Relaxed structures from a DFT study of Ru(cyclo[C(CHCH3)CHCHCHCH]) adsorbed on Ru(0001)

They can include metastable forms and reference structures, such as a clean host or a free molecule. Learned potentials proposed many of the starting structures, and made any amorphous part.

A slab (C7H8Ru65), relaxed in rev-vdW-DF2 with the first 32 atoms held:
80
Lattice="10.8425 0 0 -5.4212 9.3898 0 0 0 25" pbc="T T F"
Ru 0 1.565 6
Ru 2.711 1.565 6
Ru 5.421 1.565 6
Ru 8.132 1.565 6
Ru -1.355 3.912 6
Ru 1.355 3.912 6
Ru 4.066 3.912 6
Ru 6.777 3.912 6
Ru -2.711 6.26 6
Ru 0 6.26 6
Ru 2.711 6.26 6
Ru 5.421 6.26 6
Ru -4.066 8.607 6
Ru -1.355 8.607 6
Ru 1.355 8.607 6
Ru 4.066 8.607 6
Ru 1.355 0.783 8.138
Ru 4.066 0.783 8.138
Ru 6.777 0.783 8.138
Ru 9.487 0.783 8.138
Ru 0 3.13 8.138
Ru 2.711 3.13 8.138
Ru 5.421 3.13 8.138
Ru 8.132 3.13 8.138
Ru -1.355 5.477 8.138
Ru 1.355 5.477 8.138
Ru 4.066 5.477 8.138
Ru 6.777 5.477 8.138
Ru -2.711 7.825 8.138
Ru 0 7.825 8.138
Ru 2.711 7.825 8.138
Ru 5.421 7.825 8.138
Ru 0.008 1.562 10.261
Ru 2.706 1.572 10.258
Ru 5.431 1.56 10.275
Ru 8.129 1.571 10.255
Ru -1.349 3.911 10.283
Ru 1.365 3.906 10.277
Ru 4.057 3.913 10.263
Ru 6.784 3.911 10.269
Ru -2.706 6.257 10.258
Ru 0.004 6.257 10.29
Ru 2.718 6.257 10.262
Ru 5.42 6.258 10.272
Ru -4.065 8.609 10.269
Ru -1.348 8.6 10.27
Ru 1.349 8.607 10.255
Ru 4.064 8.608 10.264
Ru 3.944 0.7 12.347
Ru 1.353 0.764 12.329
Ru 9.483 0.786 12.333
Ru -0.029 3.117 12.327
Ru 8.137 3.127 12.345
Ru 5.436 3.275 12.35
Ru -1.368 5.481 12.332
Ru 1.344 5.495 12.339
Ru 4.093 5.494 12.329
Ru 6.775 5.476 12.328
Ru -2.712 7.829 12.328
Ru 0.002 7.831 12.346
Ru 2.709 7.837 12.33
Ru 5.421 7.828 12.328
Ru 6.887 0.72 12.402
Ru 2.695 3.15 12.419
Ru 5.468 1.533 14.142
C 2.578 3.27 14.645
H 1.496 5.174 14.666
H 1.663 2.681 14.827
H 3.256 5.347 14.918
C 2.388 4.699 15.136
C 3.72 2.582 15.272
H 2.998 0.46 15.463
H 5.286 4.19 15.508
C 3.793 1.184 15.623
C 4.993 3.153 15.647
H 2.209 4.738 16.229
C 5.047 0.925 16.262
C 5.791 2.144 16.275
H -0.04 9.354 16.643
H 6.795 2.28 16.67

A slab (C7H8Ru65), relaxed in rev-vdW-DF2 with the first 32 atoms held:
80
Lattice="10.8425 0 0 -5.4212 9.3898 0 0 0 25" pbc="T T F"
Ru 0 1.565 6
Ru 2.711 1.565 6
Ru 5.421 1.565 6
Ru 8.132 1.565 6
Ru -1.355 3.912 6
Ru 1.355 3.912 6
Ru 4.066 3.912 6
Ru 6.777 3.912 6
Ru -2.711 6.26 6
Ru 0 6.26 6
Ru 2.711 6.26 6
Ru 5.421 6.26 6
Ru -4.066 8.607 6
Ru -1.355 8.607 6
Ru 1.355 8.607 6
Ru 4.066 8.607 6
Ru 1.355 0.783 8.138
Ru 4.066 0.783 8.138
Ru 6.777 0.783 8.138
Ru 9.487 0.783 8.138
Ru 0 3.13 8.138
Ru 2.711 3.13 8.138
Ru 5.421 3.13 8.138
Ru 8.132 3.13 8.138
Ru -1.355 5.477 8.138
Ru 1.355 5.477 8.138
Ru 4.066 5.477 8.138
Ru 6.777 5.477 8.138
Ru -2.711 7.825 8.138
Ru 0 7.825 8.138
Ru 2.711 7.825 8.138
Ru 5.421 7.825 8.138
Ru -1.357 3.927 10.239
Ru 4.073 3.931 10.242
Ru 0.008 1.555 10.267
Ru 2.711 1.558 10.266
Ru 5.428 1.565 10.266
Ru 8.135 1.566 10.258
Ru 1.364 3.908 10.271
Ru 6.783 3.909 10.264
Ru 0.034 6.241 10.298
Ru 2.697 6.244 10.293
Ru -2.708 6.262 10.274
Ru 5.434 6.268 10.269
Ru -4.061 8.603 10.274
Ru -1.346 8.603 10.285
Ru 1.354 8.611 10.263
Ru 4.077 8.607 10.272
Ru 4.074 0.793 12.336
Ru 6.769 0.813 12.319
Ru 9.488 0.801 12.324
Ru -0.137 3.054 12.346
Ru 5.412 3.137 12.33
Ru 8.136 3.127 12.328
Ru -1.395 5.483 12.324
Ru 4.108 5.476 12.322
Ru 6.773 5.474 12.332
Ru -2.71 7.834 12.331
Ru -0.031 7.818 12.345
Ru 2.73 7.846 12.338
Ru 5.443 7.837 12.326
Ru 1.352 0.801 12.373
Ru 2.833 3.067 12.368
Ru 1.369 5.598 12.496
Ru 1.351 3.483 14.171
H 2.591 8.344 14.265
C 1.253 6.558 14.52
H 0.303 7.143 14.579
C 2.427 7.432 14.924
H 3.375 6.883 14.998
H -1.075 4.866 15.282
C 1.132 5.335 15.334
C -0.071 4.571 15.581
C 2.23 4.58 15.909
H 3.278 4.866 15.901
H 2.238 7.932 15.894
C 0.29 3.352 16.21
C 1.713 3.354 16.41
H -0.392 2.552 16.484
H 2.293 2.56 16.872

A slab (C7H8Ru65), relaxed in rev-vdW-DF2 with the first 32 atoms held:
80
Lattice="10.8425 0 0 -5.4212 9.3898 0 0 0 25" pbc="T T F"
Ru 0 1.565 6
Ru 2.711 1.565 6
Ru 5.421 1.565 6
Ru 8.132 1.565 6
Ru -1.355 3.912 6
Ru 1.355 3.912 6
Ru 4.066 3.912 6
Ru 6.777 3.912 6
Ru -2.711 6.26 6
Ru 0 6.26 6
Ru 2.711 6.26 6
Ru 5.421 6.26 6
Ru -4.066 8.607 6
Ru -1.355 8.607 6
Ru 1.355 8.607 6
Ru 4.066 8.607 6
Ru 1.355 0.783 8.138
Ru 4.066 0.783 8.138
Ru 6.777 0.783 8.138
Ru 9.487 0.783 8.138
Ru 0 3.13 8.138
Ru 2.711 3.13 8.138
Ru 5.421 3.13 8.138
Ru 8.132 3.13 8.138
Ru -1.355 5.477 8.138
Ru 1.355 5.477 8.138
Ru 4.066 5.477 8.138
Ru 6.777 5.477 8.138
Ru -2.711 7.825 8.138
Ru 0 7.825 8.138
Ru 2.711 7.825 8.138
Ru 5.421 7.825 8.138
Ru -1.357 8.622 10.239
Ru 4.072 8.626 10.242
Ru 5.455 1.547 10.297
Ru 8.119 1.549 10.292
Ru 0.013 1.573 10.27
Ru 2.713 1.567 10.274
Ru -1.344 3.913 10.272
Ru 1.36 3.908 10.275
Ru 4.075 3.909 10.285
Ru 6.775 3.917 10.263
Ru 0.008 6.25 10.267
Ru -2.708 6.261 10.258
Ru 2.71 6.254 10.266
Ru 5.427 6.261 10.266
Ru -4.06 8.604 10.264
Ru 1.364 8.603 10.271
Ru 1.351 0.779 12.332
Ru 4.025 0.788 12.323
Ru 9.528 0.781 12.322
Ru 0.021 3.142 12.326
Ru 2.711 3.14 12.331
Ru 5.39 3.123 12.347
Ru 8.152 3.153 12.337
Ru -1.355 5.496 12.324
Ru 4.073 5.489 12.336
Ru 6.768 5.509 12.319
Ru -0.137 7.75 12.345
Ru -2.708 7.822 12.328
Ru 5.411 7.832 12.33
Ru 1.351 5.496 12.373
Ru 2.83 7.764 12.371
Ru 6.79 0.905 12.493
Ru 1.348 8.188 14.173
H 8.014 3.655 14.263
C 6.661 1.878 14.51
H 5.713 2.469 14.565
C 7.837 2.746 14.922
H 8.78 2.191 15.005
H 4.322 0.188 15.243
C 6.528 0.657 15.325
C -0.099 9.283 15.558
H 8.665 0.19 15.926
H 7.642 3.249 15.889
C 2.196 9.293 15.92
C 0.252 8.067 16.196
C 1.671 8.069 16.417
H -0.435 7.268 16.462
H 2.244 7.277 16.891

A slab (C7H8Ru65), relaxed in rev-vdW-DF2 with the first 32 atoms held:
80
Lattice="10.8425 0 0 -5.4212 9.3898 0 0 0 25" pbc="T T F"
Ru 0 1.565 6
Ru 2.711 1.565 6
Ru 5.421 1.565 6
Ru 8.132 1.565 6
Ru -1.355 3.912 6
Ru 1.355 3.912 6
Ru 4.066 3.912 6
Ru 6.777 3.912 6
Ru -2.711 6.26 6
Ru 0 6.26 6
Ru 2.711 6.26 6
Ru 5.421 6.26 6
Ru -4.066 8.607 6
Ru -1.355 8.607 6
Ru 1.355 8.607 6
Ru 4.066 8.607 6
Ru 1.355 0.783 8.138
Ru 4.066 0.783 8.138
Ru 6.777 0.783 8.138
Ru 9.487 0.783 8.138
Ru 0 3.13 8.138
Ru 2.711 3.13 8.138
Ru 5.421 3.13 8.138
Ru 8.132 3.13 8.138
Ru -1.355 5.477 8.138
Ru 1.355 5.477 8.138
Ru 4.066 5.477 8.138
Ru 6.777 5.477 8.138
Ru -2.711 7.825 8.138
Ru 0 7.825 8.138
Ru 2.711 7.825 8.138
Ru 5.421 7.825 8.138
Ru 6.776 3.886 10.225
Ru 5.417 6.26 10.241
Ru -0.003 1.566 10.257
Ru 2.708 1.562 10.274
Ru 5.425 1.557 10.258
Ru 8.141 1.553 10.276
Ru -1.361 3.921 10.274
Ru 1.359 3.915 10.264
Ru 4.064 3.912 10.259
Ru -2.718 6.257 10.293
Ru 0.001 6.258 10.286
Ru 2.727 6.253 10.284
Ru -4.066 8.605 10.262
Ru -1.335 8.603 10.252
Ru 1.361 8.611 10.277
Ru 4.084 8.594 10.29
Ru 1.357 0.823 12.325
Ru 4.053 0.763 12.324
Ru 6.762 0.795 12.33
Ru 9.485 0.843 12.318
Ru 2.7 3.104 12.314
Ru 5.44 3.114 12.309
Ru 8.124 3.127 12.327
Ru -0.018 3.157 12.328
Ru 6.636 5.331 12.318
Ru 1.302 5.483 12.331
Ru 0.012 7.832 12.332
Ru -1.302 5.448 12.393
Ru 2.704 7.852 12.365
Ru -2.676 7.998 12.358
Ru 4.031 5.393 12.486
Ru 5.433 7.896 12.49
Ru -3.216 6.436 14.083
C 4.138 7.504 14.274
H 3.083 7.895 14.394
C 3.443 5.08 14.618
C 4.438 6.099 14.616
H 2.408 5.454 14.704
C 5.255 8.321 14.702
H 5.172 9.386 14.92
H 2.944 3.006 15.022
H 4.68 3.366 15.136
C 3.675 3.773 15.332
C 5.769 6.091 15.265
C 6.216 7.454 15.394
H 6.047 5.281 15.944
H -3.986 7.838 16.195
H 3.561 3.911 16.425

A slab (C7H8Ru65), relaxed in rev-vdW-DF2 with the first 32 atoms held:
80
Lattice="10.8425 0 0 -5.4212 9.3898 0 0 0 25" pbc="T T F"
Ru 0 1.565 6
Ru 2.711 1.565 6
Ru 5.421 1.565 6
Ru 8.132 1.565 6
Ru -1.355 3.912 6
Ru 1.355 3.912 6
Ru 4.066 3.912 6
Ru 6.777 3.912 6
Ru -2.711 6.26 6
Ru 0 6.26 6
Ru 2.711 6.26 6
Ru 5.421 6.26 6
Ru -4.066 8.607 6
Ru -1.355 8.607 6
Ru 1.355 8.607 6
Ru 4.066 8.607 6
Ru 1.355 0.783 8.138
Ru 4.066 0.783 8.138
Ru 6.777 0.783 8.138
Ru 9.487 0.783 8.138
Ru 0 3.13 8.138
Ru 2.711 3.13 8.138
Ru 5.421 3.13 8.138
Ru 8.132 3.13 8.138
Ru -1.355 5.477 8.138
Ru 1.355 5.477 8.138
Ru 4.066 5.477 8.138
Ru 6.777 5.477 8.138
Ru -2.711 7.825 8.138
Ru 0 7.825 8.138
Ru 2.711 7.825 8.138
Ru 5.421 7.825 8.138
Ru 4.068 3.895 10.236
Ru 1.347 8.61 10.245
Ru -0.003 1.559 10.272
Ru 2.72 1.554 10.28
Ru 5.427 1.558 10.276
Ru 8.142 1.558 10.262
Ru -1.347 3.903 10.269
Ru 1.368 3.917 10.278
Ru 6.783 3.912 10.275
Ru -2.705 6.258 10.281
Ru 0.011 6.253 10.275
Ru 2.71 6.257 10.255
Ru 5.434 6.258 10.257
Ru -4.055 8.607 10.263
Ru -1.351 8.601 10.275
Ru 4.072 8.612 10.262
Ru 1.364 0.768 12.338
Ru 4.092 0.777 12.339
Ru 6.773 0.766 12.318
Ru 2.732 3.138 12.327
Ru 5.417 3.127 12.33
Ru 8.135 3.138 12.328
Ru -0.004 3.16 12.325
Ru -1.344 5.476 12.336
Ru 6.782 5.472 12.349
Ru -2.698 7.811 12.333
Ru -0.014 7.826 12.333
Ru 2.709 7.85 12.333
Ru 9.507 0.773 12.427
Ru 4.089 5.448 12.355
Ru 1.371 5.473 12.364
Ru 5.4 7.786 12.351
Ru 3.882 6.691 14.357
H 1.196 0.69 14.468
C 9.816 0.657 14.623
H 0.418 2.287 14.788
H 9.026 1.377 14.898
C 0.341 1.207 14.998
H 1.845 8.68 15.263
C 4.097 8.753 15.27
C 2.785 8.221 15.562
C 5.046 7.815 15.84
H 6.128 7.903 15.795
H 0.585 1.056 16.069
C 2.925 7.029 16.337
C 4.322 6.78 16.517
H 2.111 6.405 16.696
H 4.759 5.931 17.037

A slab (C7H8Ru65), relaxed in rev-vdW-DF2 with the first 32 atoms held:
80
Lattice="10.8425 0 0 -5.4212 9.3898 0 0 0 25" pbc="T T F"
Ru 0 1.565 6
Ru 2.711 1.565 6
Ru 5.421 1.565 6
Ru 8.132 1.565 6
Ru -1.355 3.912 6
Ru 1.355 3.912 6
Ru 4.066 3.912 6
Ru 6.777 3.912 6
Ru -2.711 6.26 6
Ru 0 6.26 6
Ru 2.711 6.26 6
Ru 5.421 6.26 6
Ru -4.066 8.607 6
Ru -1.355 8.607 6
Ru 1.355 8.607 6
Ru 4.066 8.607 6
Ru 1.355 0.783 8.138
Ru 4.066 0.783 8.138
Ru 6.777 0.783 8.138
Ru 9.487 0.783 8.138
Ru 0 3.13 8.138
Ru 2.711 3.13 8.138
Ru 5.421 3.13 8.138
Ru 8.132 3.13 8.138
Ru -1.355 5.477 8.138
Ru 1.355 5.477 8.138
Ru 4.066 5.477 8.138
Ru 6.777 5.477 8.138
Ru -2.711 7.825 8.138
Ru 0 7.825 8.138
Ru 2.711 7.825 8.138
Ru 5.421 7.825 8.138
Ru 0.001 1.571 10.255
Ru 2.717 1.563 10.271
Ru 5.426 1.576 10.262
Ru 8.139 1.565 10.273
Ru -1.353 3.914 10.275
Ru 1.379 3.901 10.287
Ru 4.061 3.894 10.255
Ru 6.79 3.922 10.255
Ru -2.71 6.25 10.273
Ru 0.007 6.251 10.282
Ru 2.704 6.264 10.253
Ru 5.432 6.257 10.255
Ru -4.058 8.611 10.27
Ru -1.359 8.598 10.26
Ru 1.364 8.612 10.271
Ru 4.069 8.611 10.264
Ru 6.776 0.769 12.328
Ru 9.507 0.781 12.339
Ru -0.026 3.133 12.332
Ru 8.159 3.102 12.326
Ru -1.331 5.494 12.323
Ru 1.329 5.473 12.33
Ru 4.054 5.519 12.313
Ru -2.716 7.827 12.346
Ru 0.001 7.833 12.325
Ru 2.701 7.851 12.318
Ru 5.427 7.868 12.318
Ru 1.247 0.728 12.378
Ru 4.181 0.685 12.381
Ru 5.439 3.117 12.368
Ru 6.796 5.48 12.382
Ru 2.689 3.246 12.472
Ru 2.824 1.224 14.148
C 4.059 5.324 14.425
C 5.141 3.215 14.541
C 3.016 4.28 14.516
C 5.362 4.655 14.462
C 6.636 5.338 14.559
C 3.677 2.989 14.786
H 7.98 3.624 14.81
H 3.928 6.294 14.915
H 6.524 6.382 14.886
H 5.873 2.567 15.026
H 2.054 4.511 14.981
H -2.132 5.203 15.171
C 7.777 4.623 15.25
H 3.412 2.462 15.771
H 7.562 4.463 16.325
